Relaxed structures: F-43m AgI(110) on Fm-3m PbTe(110)

1 cell of AgI(110) on 1 of PbTe(110), with [1-10] along [1-10]; the film is strained by −0.1% and −0.1% in the plane and +0.1% along its normal. The learned potential PET-MAD placed the film on the substrate, for up to three pairs of terminations. DFT then relaxed up to 6 Å on each side of the interface, with the rest of the substrate held and the rest of the film rigid, and the same atoms of each slab alone.

The interface (8 Ag, 8 I, 10 Pb and 10 Te atoms), relaxed in r2SCAN+rVV10:
36
Lattice="4.6017 0 0 0 6.5078 0 0 0 53.76" pbc="T T F"
Te 2.298 6.439 7.1
Pb 2.299 3.416 7.277
Pb 0 6.506 9.207
Te 4.599 3.228 9.33
Te 2.301 0 11.741
Pb 2.301 3.254 11.741
Pb 0 0 14.042
Te 0 3.254 14.042
Te 2.301 0 16.343
Pb 2.301 3.254 16.343
Pb 0 0 18.644
Te 0 3.254 18.644
Te 2.301 0 20.945
Pb 2.301 3.254 20.945
Pb 0 0 23.245
Te 0 3.254 23.245
Te 2.304 6.505 25.611
Pb 2.3 3.297 25.671
Pb 0.004 0.074 27.742
Te 0 3.181 27.839
Ag 0.016 4.378 30.3
I 2.313 6.22 30.393
Ag 2.323 1.355 32.672
I 0.023 2.99 32.73
Ag 0.044 4.645 35.014
I 2.345 6.272 35.014
Ag 2.345 1.392 37.319
I 0.044 3.018 37.319
Ag 0.044 4.645 39.625
I 2.345 6.272 39.625
Ag 2.345 1.392 41.93
I 0.044 3.018 41.93
I 2.526 6.133 44.127
Ag 0.313 4.447 44.404
Ag 1.911 2.084 45.328
I 4.252 2.955 46.649

The strained slab of F-43m AgI(110) alone (8 Ag and 8 I atoms), relaxed in r2SCAN+rVV10:
16
Lattice="4.6017 0 0 0 6.5078 0 0 0 30.24" pbc="T T F"
I 1.972 6.185 6.947
Ag 4.236 5.328 8.275
Ag 2.635 1.18 9.184
I 0.245 2.861 9.463
Ag 0.051 4.631 11.658
I 2.351 6.258 11.658
Ag 2.351 1.377 13.963
I 0.051 3.004 13.963
Ag 0.051 4.631 16.268
I 2.351 6.258 16.268
Ag 2.351 1.377 18.574
I 0.051 3.004 18.574
I 2.533 6.118 20.771
Ag 0.32 4.433 21.048
Ag 1.918 2.07 21.972
I 4.259 2.941 23.293
